Relaxed point defects in IrLa31O48 (R-3)

Each is one defect in a periodic cell, named by the atoms that it adds and removes. Nearby atoms may have rearranged, and its site needn't be the most stable one. Unless it was free, the lattice is the bulk crystal's, which may come from another functional.

O in place of one La atom (IrLa30O49, charge -4, atomic moments summing to 0.9 μB), relaxed in r2SCAN:
80
Lattice="7.9963 4.6167 6.5483 -7.9963 4.6167 6.5483 0 -9.2334 6.5483" pbc="T T T"
La 1.928 -1.357 3.418
O 2.057 0.98 3.839
O -1.858 1.4 3.852
O -0.145 -2.179 3.982
O 3.891 2.505 5.626
O 0.242 -4.733 5.69
O -4.243 2.124 5.713
O 1.837 -1.326 5.927
O -2.1 -0.944 5.913
O 0.178 2.283 5.905
La -0.256 -2.468 6.347
La 2.237 1.048 6.323
La -2.03 1.428 6.303
La 3.976 -2.284 6.516
La 5.941 1.735 6.548
O 4.234 -0.061 7.087
O -2.128 -3.71 7.302
O -2.18 3.752 7.271
O 0.037 -7.31 7.591
O -6.228 3.778 7.564
O 6.832 3.798 7.675
O 0.063 -2.13 8.72
O -1.971 1.027 8.692
O 1.839 1.208 8.691
O 3.802 -2.527 8.921
O 5.791 1.373 8.898
O 2.102 -5.496 8.991
O -4.165 -1.994 8.992
O -5.938 0.992 8.992
O 0.275 4.602 8.963
O 3.678 4.652 9.421
La 3.908 -0.005 9.522
La -2.041 -3.188 9.614
La -1.792 3.403 9.618
La 7.692 0.185 9.681
La 0.018 0.032 9.794
La 3.99 -6.878 9.873
La 5.747 3.532 9.885
La 0.205 -6.822 9.959
La 1.775 -3.279 9.983
La -3.834 0.173 9.95
La 1.999 3.241 10.025
O -2.133 5.576 10.531
O -3.766 -4.553 10.569
O -0.369 -4.561 10.611
O -3.831 2.56 10.599
O 5.77 -1.045 10.684
O 3.892 1.997 10.823
O -1.87 -1.124 10.871
O 1.909 -0.946 10.872
O -0.153 2.2 10.881
O 6.817 -3.696 11.853
O -6.276 -3.578 12.002
O 0.1 7.413 12.009
O 1.932 -3.59 12.234
O -4.343 -0.009 12.279
O 2.126 3.78 12.394
La -4.279 -4.75 12.866
La 6.265 -1.484 12.923
Ir -7.859 -4.559 13.062
La 0.028 -4.587 13.065
La 3.964 2.298 13.09
La -6.031 -1.475 13.228
La 2.06 -1.448 13.225
La -2.254 -1.022 13.247
La 0.196 2.499 13.247
La 1.671 6.003 13.222
O -0.262 -2.231 13.706
O 1.996 0.974 13.701
O -1.868 1.299 13.685
O -0.295 4.747 13.738
O -3.942 -2.601 13.891
O 4.248 -1.748 14.005
O 1.827 -1.305 15.744
O -2.113 -0.939 15.726
O 0.158 2.382 15.696
La -0.258 -2.369 16.203
La 2.125 1.019 16.169
La -1.961 1.392 16.205
La 4.003 -2.339 16.27

O in place of one Ir atom (La31O49, charge -1), loosely relaxed in r2SCAN:
80
Lattice="7.9963 4.6167 6.5483 -7.9963 4.6167 6.5483 0 -9.2334 6.5483" pbc="T T T"
La 3.989 2.276 3.294
La -2.199 -0.993 3.472
La 0.236 2.451 3.485
O -0.251 -2.255 3.812
O 2.066 0.936 3.924
O -1.86 1.293 3.868
O -4.217 2.056 5.616
O 0.297 -4.631 5.668
O 3.916 2.599 5.756
O -2.069 -0.938 5.871
O 1.856 -1.323 6.008
O 0.196 2.256 6.014
La -0.229 -2.437 6.343
La -1.751 -5.894 6.44
La 2.234 1.014 6.392
La -2.04 1.434 6.353
La 4.006 -2.297 6.568
La 1.953 -6.032 6.774
La -6.207 1.337 6.771
La 4.024 4.742 6.758
O -2.174 -3.704 7.25
O 4.34 0.011 7.314
O -2.172 3.73 7.255
O 6.256 3.686 7.391
O -0.13 -6.568 7.808
O -5.715 3.466 7.765
O 0.075 -2.165 8.714
O -1.967 0.978 8.725
O 1.843 1.166 8.768
O -4.063 -2.009 8.926
O 0.304 4.508 8.927
O 3.812 -2.549 8.996
O 3.702 4.566 9.05
O 2.235 -5.503 9.199
O -5.886 0.81 9.181
La -5.769 -3.573 9.644
La -2.002 -3.219 9.608
La 3.793 -0.143 9.647
La -1.815 3.309 9.594
La -0.197 6.771 9.646
La -0.018 0.001 9.824
La 7.985 -0.03 9.846
La 1.751 -3.331 9.989
La -5.974 3.193 10.003
La 1.971 3.196 10.042
La -3.804 0.096 10.063
O -3.668 -4.679 10.468
O 5.837 -1.013 10.618
O 4.129 2.021 10.646
O -2.194 5.456 10.566
O -0.308 -4.524 10.691
O -3.765 2.5 10.718
O -1.846 -1.19 10.929
O 1.927 -1.002 10.891
O -0.128 2.182 10.917
O -5.862 -3.165 11.882
O 0.163 6.619 11.885
O 6.116 -3.854 12.172
O 2.083 -3.708 12.338
O -4.29 0.036 12.425
O 2.157 3.711 12.374
La -1.918 6.029 12.823
La -4.311 -4.704 12.887
La -0.071 -4.607 13.083
La 3.988 2.325 13.081
O 7.014 -4.537 13.163
La 1.962 -1.382 13.265
La -2.252 -1.044 13.311
La 0.219 2.467 13.293
O 2.055 0.969 13.641
O -0.223 -2.253 13.672
O -1.85 1.303 13.763
O 4.162 -2.124 13.896
O -3.886 -2.613 14.024
O -0.353 4.681 14.012
O 1.856 -1.314 15.746
O -2.061 -0.963 15.818
O 0.177 2.234 15.759
La -1.973 1.365 16.172
La 3.988 -2.303 16.362

O in place of one Ir atom (La31O49, charge -3), relaxed in r2SCAN:
80
Lattice="7.9963 4.6167 6.5483 -7.9963 4.6167 6.5483 0 -9.2334 6.5483" pbc="T T T"
La 0.003 -4.585 3.256
La -2.214 -0.992 3.554
O -0.209 -2.225 3.88
O 2.077 0.973 3.851
O -1.812 1.356 3.898
O 0.327 -4.644 5.635
O 3.925 2.649 5.568
O -4.163 2.082 5.655
O 1.846 -1.281 5.963
O -2.04 -0.923 5.991
O 0.249 2.296 5.977
La 2.288 1.061 6.313
La -0.202 -2.449 6.353
La -1.978 1.469 6.353
La -3.996 -2.29 6.57
La 1.951 -6.043 6.728
La -6.194 1.373 6.736
La 4.238 4.711 6.758
O 4.313 -0.067 7.14
O -2.112 3.76 7.247
O -2.146 -3.706 7.266
O 6.213 3.41 7.649
O -0.147 -6.666 7.742
O -5.702 3.498 7.745
O 5.128 2.48 8.137
O 0.149 -2.159 8.725
O -1.903 1.013 8.722
O 1.883 1.224 8.703
O 3.802 -2.467 8.933
O 0.324 4.54 8.927
O -4.044 -1.995 8.967
O 2.232 -5.446 9.113
O -5.843 0.854 9.135
O 3.678 4.722 9.191
La 3.862 -0.025 9.535
La -1.953 -3.201 9.604
La 5.991 -3.189 9.645
La -1.768 3.339 9.582
La -5.761 -3.557 9.66
La -3.963 -6.879 9.816
La 0.057 0.027 9.8
La 0.247 -6.747 9.979
La 1.848 -3.29 10.027
La -3.761 0.129 10.021
La -5.973 3.225 9.981
La 2.026 3.255 10.047
O -3.625 -4.606 10.508
O 5.871 -0.822 10.49
O -2.179 5.49 10.455
O -0.25 -4.488 10.689
O -3.753 2.529 10.673
O 4.043 2.026 10.776
O -1.785 -1.15 10.887
O 2.008 -0.946 10.88
O -0.076 2.2 10.896
O 5.678 -3.481 11.891
O -5.888 -3.22 11.9
O 0.186 6.685 11.851
O -4.286 0.006 12.345
O 2.169 -3.707 12.379
O 2.177 3.743 12.395
La -1.91 5.991 12.8
La -4.26 -4.686 12.888
La 6.219 -1.34 12.883
La 0.02 -4.586 13.084
La -4.012 2.298 13.079
La 2.047 -1.38 13.269
La -2.208 -1.01 13.266
La 0.238 2.467 13.285
O -0.17 -2.226 13.631
O -1.843 1.327 13.643
O 2.068 0.976 13.671
O -3.851 -2.575 13.946
O 4.204 -2.047 13.977
O -0.303 4.675 13.96
O 1.876 -1.276 15.748
O -2.023 -0.928 15.735
O 0.213 2.28 15.761
La -0.181 -2.426 16.163
La -3.972 -2.284 16.322

O in place of one Ir atom (La31O49, charge -5), loosely relaxed in r2SCAN:
80
Lattice="7.9963 4.6167 6.5483 -7.9963 4.6167 6.5483 0 -9.2334 6.5483" pbc="T T T"
O -1.83 1.37 3.845
O -0.087 -2.099 3.938
O 2.084 0.997 3.861
O 0.298 -4.62 5.62
O -4.17 2.092 5.621
O 3.885 2.642 5.687
O 1.871 -1.301 5.979
O -2.048 -0.93 5.955
O 0.217 2.293 5.957
La -0.204 -2.423 6.32
La 2.26 1.042 6.329
La -1.999 1.43 6.288
La -3.984 -2.26 6.531
La 6.081 1.565 6.553
La 1.948 -6.004 6.718
La -6.189 1.368 6.734
O 4.265 -0.034 7.063
O -2.122 3.773 7.22
O -2.152 -3.689 7.258
O 6.06 3.653 7.572
O -0.096 -6.654 7.735
O -5.675 3.523 7.726
O 0.13 -2.136 8.711
O -1.936 1.017 8.692
O 1.862 1.238 8.693
O 3.805 -2.455 8.91
O -4.054 -1.984 8.95
O 5.894 1.273 8.92
O 0.294 4.558 8.925
O 2.241 -5.427 9.126
O -5.863 0.888 9.127
O 3.648 4.662 9.107
La 3.988 0.037 9.495
La -5.779 -3.54 9.637
La -1.969 -3.19 9.584
La 6.004 -3.176 9.642
La -1.79 3.372 9.578
La 7.808 0.153 9.718
La -0.22 6.805 9.681
La -3.972 -6.916 9.798
La 4.033 -6.89 9.842
La 0.047 0.038 9.791
La 5.791 3.45 9.842
La 0.231 -6.751 9.971
La 1.834 -3.251 10.01
La -3.792 0.139 10.003
La -5.941 3.241 9.973
La 2.005 3.255 10.039
O -3.634 -4.62 10.469
O -2.194 5.508 10.472
O 5.841 -0.947 10.601
O -0.278 -4.48 10.67
O -3.739 2.516 10.665
O 3.944 2.061 10.773
O -1.812 -1.151 10.888
O 1.924 -0.944 10.904
O -0.1 2.206 10.869
O 5.723 -3.457 11.856
O -5.859 -3.178 11.88
O 0.18 6.756 11.901
O 2.11 -3.663 12.338
O -4.285 0.024 12.344
O 2.196 3.763 12.371
La -4.259 -4.674 12.863
La 6.237 -1.338 12.889
La 0.014 -4.582 13.07
La -3.984 2.332 13.069
La 4.269 -4.45 13.261
La 2.006 -1.372 13.26
La -2.228 -1.015 13.274
La 0.249 2.474 13.264
O -0.21 -2.232 13.65
O -1.834 1.31 13.626
O 2.084 0.98 13.669
O -0.185 4.634 13.842
O -3.872 -2.573 13.985
O 4.181 -2.006 13.968
O -2.04 -0.928 15.75
O 0.201 2.296 15.727
O 1.848 -1.272 15.758

La in place of one O atom (IrLa32O47, charge +1, atomic moments summing to 0.9 μB), relaxed in r2SCAN:
80
Lattice="7.9963 4.6167 6.5483 -7.9963 4.6167 6.5483 0 -9.2334 6.5483" pbc="T T T"
La -3.957 2.303 3.284
La 1.893 -1.315 3.362
La 0.216 2.383 3.436
O -0.188 -2.317 3.91
O 2.103 0.997 3.895
O -1.867 1.302 3.901
O -4.256 2.086 5.72
O 3.979 2.641 5.711
O 0.328 -4.708 5.751
O 1.792 -1.246 5.896
O -2.048 -0.944 5.96
O 0.221 2.26 5.96
La -1.707 -5.939 6.382
La -0.248 -2.431 6.392
La 2.228 1.06 6.386
La -2.009 1.436 6.371
La -4.304 4.456 6.37
Ir 0.025 -9.182 6.55
La -3.979 -2.26 6.594
O -2.149 -3.742 7.309
O -2.185 3.738 7.324
O -0.066 -7.295 7.609
O -6.302 3.747 7.569
O 6.426 3.727 7.632
La 5.514 -1.025 8.072
O 0.102 -2.196 8.744
O -1.959 1.033 8.731
O 1.823 1.206 8.764
O 2.13 -5.545 9.035
O -4.117 -2.045 8.999
O -5.875 0.957 8.957
O 0.281 4.569 8.957
O 3.917 -2.55 9.066
O 3.736 4.624 9.056
La -1.993 -3.221 9.659
La -1.819 3.37 9.713
La -0.055 0.012 9.78
La -7.841 0.009 9.91
La 3.608 0.001 9.915
La -3.801 0.122 9.904
La 1.81 -3.355 9.985
La 1.981 3.261 9.994
La 5.808 3.547 9.966
O 5.977 -0.964 10.549
O -2.092 5.618 10.535
O -3.709 -4.628 10.617
O -3.932 2.502 10.569
O -0.288 -4.58 10.656
O 4.012 2.103 10.778
O -1.872 -1.154 10.888
O 1.808 -0.995 10.949
O -0.084 2.183 10.889
O -6.343 -3.601 12.009
O 0.101 7.405 11.971
O 6.296 -3.711 12.128
O -4.404 -0.077 12.225
O 2.17 -3.733 12.347
O 2.109 3.781 12.365
La -1.852 6.396 12.82
La -4.259 2.12 12.895
La -0.033 -4.62 13.084
La -2.251 -1.009 13.246
La 0.331 2.386 13.21
La 1.696 5.994 13.234
La 4.279 -4.434 13.319
La -6.048 -1.58 13.285
La 2.02 -1.444 13.285
O -0.23 -2.242 13.671
O 2.115 0.929 13.672
O -1.877 1.386 13.675
O -3.923 -2.615 13.913
O 4.267 -2.095 13.94
O -0.381 4.694 13.924
O 1.908 -1.353 15.733
O -2.064 -0.987 15.712
O 0.255 2.239 15.743
La -0.196 -2.422 16.135
La 2.219 0.964 16.212
La -3.993 -2.309 16.356
La -1.758 1.188 16.412

La in place of one O atom (IrLa32O47, charge +3), loosely relaxed in r2SCAN:
80
Lattice="7.9963 4.6167 6.5483 -7.9963 4.6167 6.5483 0 -9.2334 6.5483" pbc="T T T"
La 0.979 0.501 1.062
La 3.921 2.222 3.273
La -2.18 -1.002 3.422
O 1.845 0.787 3.454
La 2.081 -1.536 3.763
O -0.18 -2.22 3.854
O -1.841 1.36 3.861
O 3.808 2.53 5.634
O 0.334 -4.597 5.675
O -4.203 2.194 5.783
O -2.078 -0.902 5.901
O 1.941 -1.365 6.025
O 0.243 2.273 6.007
La -1.726 -5.884 6.378
La -0.273 -2.373 6.378
La -1.986 1.415 6.389
La 2.239 1.024 6.481
La -3.975 -2.323 6.561
La 0.113 4.684 6.66
La 2.03 -5.501 6.97
O -2.116 -3.669 7.272
O 4.322 0.022 7.343
O -2.104 3.833 7.271
O 6.191 3.445 7.4
O 0.043 -6.748 7.76
O 0.123 -2.126 8.72
O -1.911 1.039 8.729
O 1.885 1.206 8.743
O 3.867 -2.542 9.01
O -4.092 -1.973 8.998
O 0.343 4.618 9.047
O 3.768 4.591 9.018
O -5.81 1.05 9.063
O 2.192 -5.391 9.279
La -1.961 -3.127 9.599
La -1.716 3.368 9.646
La 3.851 -0.107 9.691
La 3.976 6.871 9.749
La 0.038 0.053 9.848
La -3.721 0.151 10.006
La 2.044 3.222 10.011
La 1.805 -3.206 10.095
La 0.157 -6.589 10.198
O -3.631 -4.628 10.445
O -2.181 5.529 10.529
O 5.912 -0.923 10.583
O 4.162 2.053 10.671
O -0.324 -4.4 10.819
O -3.684 2.559 10.777
O -1.815 -1.117 10.907
O 1.982 -0.922 10.933
O -0.054 2.214 10.918
O -6.511 -4.341 11.895
O 0.255 6.789 12.036
O 6.179 -3.522 12.111
Ir -0.547 8.676 12.328
O 2.191 -3.673 12.392
O -4.19 0.055 12.392
O 2.205 3.703 12.361
La -3.968 -4.743 12.649
La -1.967 5.963 12.864
La 4.277 -4.497 13.226
La -3.813 2.36 13.195
La 2.05 -1.386 13.305
La -2.15 -0.983 13.257
La 0.273 2.401 13.3
La 1.823 5.75 13.254
O -0.2 -2.218 13.71
O -1.751 1.235 13.735
O 2.104 0.963 13.755
O -4.768 -2.912 13.95
O 4.265 -2.091 13.953
O -0.271 4.628 13.966
O -2.254 -1.039 15.645
O 1.892 -1.344 15.715
O 0.235 2.279 15.811
La -0.244 -2.349 16.211
La 2.166 0.975 16.198
La -1.917 1.337 16.27
La -0.002 4.617 16.359

La in place of one O atom (IrLa32O47, charge +5), relaxed in r2SCAN:
80
Lattice="7.9963 4.6167 6.5483 -7.9963 4.6167 6.5483 0 -9.2334 6.5483" pbc="T T T"
Ir -0.053 -0.01 0.191
La 1.865 -1.272 3.333
La -2.146 -0.943 3.438
La 0.202 2.375 3.457
O -0.193 -2.344 3.889
O 2.097 1.015 3.901
O -1.922 1.387 3.91
O -4.362 2.104 5.733
O 0.272 -4.753 5.781
O 3.961 2.533 5.823
O 1.766 -1.247 5.872
O -2.017 -0.915 5.938
O 0.184 2.228 5.958
La -1.8 -5.926 6.441
La -0.265 -2.449 6.387
La 2.17 1.04 6.385
La -2.064 1.441 6.366
La 5.997 1.485 6.403
La -4.333 4.471 6.366
La -3.931 -2.185 6.538
La -0.093 4.577 6.515
La 4.201 4.754 6.793
O -2.193 -3.705 7.294
O -2.247 3.721 7.302
O 4.377 -0.401 7.6
O -6.343 3.715 7.558
O -0.053 -7.365 7.708
O 6.384 3.539 7.683
O 0.111 -2.218 8.743
O -1.932 1.021 8.734
O 1.888 1.214 8.761
O -4.058 -1.982 8.926
O -5.868 0.976 8.943
O 0.241 4.484 8.897
O 2.181 -5.467 9.036
O 3.733 4.661 9.07
La -5.614 -3.585 9.524
La -0.246 6.626 9.528
La -1.992 -3.196 9.64
La -1.822 3.31 9.633
La 4.011 -6.89 9.847
La -0.031 -0.015 9.771
La 3.959 6.938 9.843
La -3.76 0.117 9.906
La 3.636 0.129 9.901
La 1.995 3.3 9.941
La -7.714 0.055 9.987
La 1.655 -3.423 10.073
O -3.729 -4.583 10.606
O -0.269 -4.555 10.634
O -3.936 2.565 10.578
O -2.112 5.508 10.641
O 5.725 -0.928 10.665
O 4.081 2.173 10.687
O -0.038 2.171 10.83
O -1.854 -1.157 10.889
O 1.933 -1.079 10.885
O -6.535 -3.649 11.96
O -0.106 7.43 11.992
O -4.462 -0.088 12.214
O 2.06 3.813 12.321
O 2.1 -3.766 12.369
O 6.22 -3.699 12.377
La -4.28 2.186 12.74
La 0.411 2.362 13.059
La 1.632 6.025 13.226
La -6.07 -1.588 13.311
La 1.956 -1.461 13.282
La -2.289 -1.018 13.259
O -2.026 1.385 13.349
O 2.18 0.944 13.614
O -0.285 -2.3 13.697
O -3.959 -2.624 13.959
O 4.153 -2.084 13.968
O -0.537 4.478 14.105
La -1.978 2.801 15.119
O 1.737 -1.258 15.793
O -2.039 -0.904 15.799
O 0.228 2.196 15.777
La -0.579 0.345 17.174

La in place of one O atom (IrLa32O47, charge -1), relaxed in r2SCAN:
80
Lattice="7.9963 4.6167 6.5483 -7.9963 4.6167 6.5483 0 -9.2334 6.5483" pbc="T T T"
La 0.27 0.013 0.62
La -3.948 2.312 3.295
La 0.256 2.496 3.544
La 2.093 -1.417 3.582
La -2.226 -1.034 3.592
O -0.129 -2.208 3.935
O 2.046 0.945 3.894
O -1.792 1.311 3.924
O 0.332 -4.691 5.676
O -4.14 2.094 5.72
O 3.858 2.581 5.763
O 1.903 -1.33 5.999
O 0.246 2.283 6.004
O -2.033 -0.97 6.077
La -0.186 -2.467 6.415
La 2.248 1.023 6.402
La -1.956 1.421 6.42
La 6.046 1.479 6.381
La -3.981 -2.357 6.639
La 0.063 4.64 6.606
La -6.143 1.274 6.671
La 2.044 -5.998 6.768
La 4.254 4.7 6.795
O -2.121 -3.768 7.309
O 4.351 0.01 7.302
O -2.053 3.718 7.339
O -0.099 -6.967 7.701
O 6.207 3.345 7.883
O 0.144 -2.194 8.771
O -1.885 1.021 8.776
O 1.875 1.18 8.759
O 3.792 -2.502 8.938
O -4.11 -2.041 9.043
O -5.8 0.982 9.028
O 0.348 4.567 9.019
O 2.185 -5.491 9.123
O 3.726 4.621 9.164
La 3.814 -0.115 9.641
La -1.982 -3.219 9.67
La -1.734 3.359 9.679
La -5.85 -3.645 9.782
La 0.039 -0.002 9.848
La -7.952 0.068 9.793
La 4.04 -6.893 9.851
La -3.746 0.126 9.997
La 2.029 3.204 10.043
La 1.848 -3.314 10.065
O -3.699 -4.638 10.529
O 5.924 -0.798 10.499
O -2.127 5.53 10.579
O -0.261 -4.51 10.737
O -3.738 2.526 10.727
O 4.089 1.986 10.768
O -1.815 -1.158 10.861
O 1.983 -1 10.944
O -0.034 2.184 10.927
O 5.601 -3.448 11.77
O 0.218 7.169 12.046
O -6.033 -3.461 12.215
O -4.278 0.016 12.335
O 2.19 -3.733 12.421
O 2.23 3.725 12.397
La -4.006 -4.642 12.912
La 6.247 -1.307 12.851
La -3.942 2.322 13.115
La -2.195 -1.031 13.243
La 2.075 -1.41 13.324
La 0.292 2.461 13.292
O -1.793 1.341 13.611
O -0.15 -2.231 13.694
O 2.08 0.939 13.759
O -0.225 4.729 13.91
O -3.884 -2.579 13.983
O 4.282 -2.084 13.998
O -2.152 -0.932 15.581
O 1.908 -1.343 15.779
O 0.29 2.364 15.751
La -1.931 1.453 16.07
La -0.228 -2.354 16.163
Ir -1.107 -0.429 18.219

La in place of one O atom (IrLa32O47, charge -3), loosely relaxed in r2SCAN:
80
Lattice="7.9963 4.6167 6.5483 -7.9963 4.6167 6.5483 0 -9.2334 6.5483" pbc="T T T"
La 0.008 0.274 0.435
La 0.031 -4.512 3.266
La 0.234 2.455 3.526
La 2.055 -1.405 3.598
La -2.246 -1.011 3.554
O -1.872 1.318 3.919
O -0.166 -2.179 3.96
O 2.05 0.951 3.992
O 0.325 -4.574 5.7
O 3.874 2.629 5.746
O -4.137 2.2 5.85
O 0.2 2.271 5.97
O 1.897 -1.292 6.067
O -2.069 -0.918 6.059
La -1.819 -5.766 6.393
La -0.218 -2.376 6.444
La 2.228 1.081 6.444
La -2.013 1.453 6.403
La 5.995 1.513 6.381
La 4.077 -2.253 6.634
La -4.022 -2.285 6.686
La 2.034 -5.901 6.802
O 4.325 0.063 7.347
O -2.126 3.775 7.286
O -2.142 -3.632 7.399
O -0.133 -6.717 7.729
O 6.173 3.472 7.832
O 0.092 -2.148 8.805
O -1.948 1.008 8.774
O 1.834 1.178 8.784
O 0.273 4.271 8.79
O 3.828 -2.499 9.037
O 3.775 4.523 9.012
O -4.15 -2.023 9.109
O -5.838 1.001 9.11
O 2.203 -5.497 9.171
La -0.005 6.581 9.495
La -1.781 3.321 9.638
La -2.05 -3.195 9.731
La 3.778 -0.06 9.68
La 6.069 -3.217 9.759
La 0.013 0.047 9.871
La 3.778 6.817 9.919
La -3.935 6.913 9.854
La 1.806 -3.303 10.03
La -3.8 0.149 10.05
La 2 3.37 10.141
O -3.79 -4.655 10.549
O 5.879 -0.776 10.565
O -2.16 5.424 10.585
O -0.295 -4.542 10.664
O 1.821 5.668 10.708
O 4.064 2.026 10.815
O -3.773 2.524 10.776
O -1.851 -1.125 10.93
O 1.95 -0.974 10.902
O -0.1 2.206 10.998
Ir -0.475 8.029 11.586
O 6.039 -3.362 12.15
O -6.095 -3.279 12.19
O 2.184 -3.709 12.335
O -4.26 0.09 12.42
O 2.197 3.682 12.607
La -4.1 -4.598 12.915
La 1.749 5.958 13.017
La 0.013 -4.619 13.054
La 4.28 -4.452 13.303
La 2.054 -1.366 13.267
La -2.183 -0.977 13.341
La 0.243 2.493 13.36
O -0.168 -2.258 13.603
O 2.043 0.978 13.745
O -1.82 1.37 13.777
O -0.281 4.788 13.92
O -3.868 -2.527 13.978
O 4.2 -2.06 13.999
O 1.871 -1.243 15.598
O -2.19 -0.871 15.713
O 0.219 2.369 15.83
La 2.105 0.958 16.326

La in place of one O atom (IrLa32O47, charge +2, atomic moments summing to 0.3 μB), loosely relaxed in r2SCAN:
80
Lattice="7.9963 4.6167 6.5483 -7.9963 4.6167 6.5483 0 -9.2334 6.5483" pbc="T T T"
La 0.956 0.512 1.042
La 3.911 2.203 3.264
La -2.179 -1.009 3.412
O 1.834 0.828 3.538
La 2.103 -1.55 3.696
O -0.175 -2.218 3.831
O -1.813 1.338 3.838
O 3.818 2.532 5.626
O 0.324 -4.587 5.674
O -4.16 2.112 5.701
O -2.063 -0.911 5.889
O 1.947 -1.349 6.021
O 0.247 2.283 6.024
La -1.732 -5.872 6.38
La -0.252 -2.364 6.364
La -1.971 1.404 6.369
La 2.241 1.021 6.454
La -3.968 -2.312 6.565
La 0.105 4.682 6.654
La -6.149 1.19 6.751
La 2.019 -5.49 6.977
O -2.113 -3.66 7.275
O 4.331 0.026 7.341
O -2.092 3.816 7.264
O 6.182 3.438 7.404
O 0.022 -6.672 7.79
O 0.128 -2.13 8.718
O -1.907 1.024 8.718
O 1.885 1.21 8.739
O 3.861 -2.537 9.003
O -4.07 -1.991 9
O 0.341 4.615 9.042
O 3.764 4.586 9.011
O -5.819 0.931 9.133
O 2.216 -5.381 9.288
La -1.968 -3.147 9.61
La -1.724 3.354 9.636
La 3.847 -0.103 9.684
La 0.04 0.052 9.839
La 3.994 6.876 9.764
La -3.715 0.131 10.018
La 2.043 3.232 10.023
La 1.807 -3.206 10.102
La 0.175 -6.591 10.201
O -3.655 -4.638 10.473
O -2.178 5.516 10.521
O 5.896 -0.927 10.581
O 4.157 2.05 10.674
O -0.309 -4.39 10.819
O -3.673 2.533 10.78
O -1.798 -1.13 10.912
O 1.981 -0.919 10.933
O -0.054 2.211 10.92
O -6.612 -4.263 11.851
O 0.262 6.795 12.036
O 6.162 -3.508 12.111
Ir -0.577 8.679 12.313
O 2.189 -3.668 12.399
O -4.184 0.054 12.405
O 2.214 3.717 12.376
La -4.012 -4.804 12.727
La -1.954 5.961 12.855
La 4.275 -4.499 13.223
La -3.826 2.367 13.182
La 2.052 -1.378 13.309
La -2.152 -0.986 13.26
La 0.277 2.427 13.305
O -0.196 -2.217 13.716
O 2.106 0.971 13.749
O -1.751 1.239 13.729
O -4.781 -2.877 13.932
O 4.259 -2.085 13.946
O -0.269 4.647 13.973
O -2.251 -1.045 15.641
O 1.896 -1.347 15.715
O 0.226 2.273 15.799
La -0.238 -2.348 16.221
La 2.175 0.975 16.212
La -1.92 1.337 16.27
La -0.001 4.614 16.362

La in place of one O atom (IrLa32O47, charge -2, atomic moments summing to 0.3 μB), loosely relaxed in r2SCAN:
80
Lattice="7.9963 4.6167 6.5483 -7.9963 4.6167 6.5483 0 -9.2334 6.5483" pbc="T T T"
La -0.044 0.286 0.484
La 0.018 -4.519 3.256
La 2.042 -1.42 3.611
La -2.261 -1.012 3.565
O -0.174 -2.176 3.947
O 2.046 0.943 3.868
O -1.882 1.33 3.923
O 0.324 -4.572 5.686
O 3.868 2.631 5.73
O -4.16 2.209 5.898
O 1.9 -1.294 6.014
O 0.211 2.266 5.958
O -2.078 -0.911 6.062
La -1.825 -5.762 6.391
La -0.227 -2.375 6.436
La 2.234 1.076 6.426
La -2.008 1.459 6.404
La 5.998 1.516 6.375
La 4.089 -2.255 6.63
La -4.031 -2.289 6.687
La 2.03 -5.889 6.802
O 4.314 0.061 7.326
O -2.134 3.801 7.274
O -2.143 -3.625 7.391
O -0.136 -6.697 7.735
O 6.153 3.461 7.84
O 0.096 -2.139 8.789
O -1.947 1.015 8.772
O 1.836 1.172 8.753
O 0.269 4.276 8.788
O 3.838 -2.501 9.033
O 3.776 4.535 9.018
O -4.156 -2.026 9.114
O -5.843 1.02 9.082
O 2.203 -5.478 9.163
La -0.009 6.586 9.491
La -1.769 3.324 9.636
La -2.037 -3.181 9.714
La 3.784 -0.059 9.667
La 6.074 -3.224 9.772
La 0.017 0.051 9.866
La 3.775 6.815 9.927
La -3.922 6.942 9.854
La 1.808 -3.289 10.028
La -3.797 0.15 10.04
La 0.221 -6.745 10.074
La 1.999 3.358 10.131
O -3.759 -4.618 10.634
O 5.88 -0.794 10.565
O -2.159 5.439 10.574
O -0.3 -4.518 10.675
O 1.831 5.657 10.701
O 4.059 2.021 10.815
O -3.777 2.533 10.756
O -1.851 -1.134 10.93
O 1.956 -0.962 10.899
O -0.104 2.205 10.992
Ir -0.341 7.998 11.648
O 6.078 -3.386 12.19
O -6.112 -3.305 12.244
O 2.19 -3.701 12.335
O -4.256 0.09 12.408
O 2.177 3.661 12.594
La -4.158 -4.639 12.918
La 1.735 5.913 13.013
La 0.029 -4.618 13.057
La 4.266 -4.451 13.317
La 2.058 -1.358 13.267
La -2.182 -0.977 13.341
La 0.236 2.469 13.361
O -0.165 -2.26 13.605
O 2.043 0.977 13.765
O -1.827 1.355 13.791
O -0.296 4.763 13.916
O -3.863 -2.54 13.983
O 4.201 -2.061 14.011
O 1.885 -1.233 15.607
O -2.141 -0.888 15.729
O 0.22 2.358 15.846
La 2.103 0.965 16.337
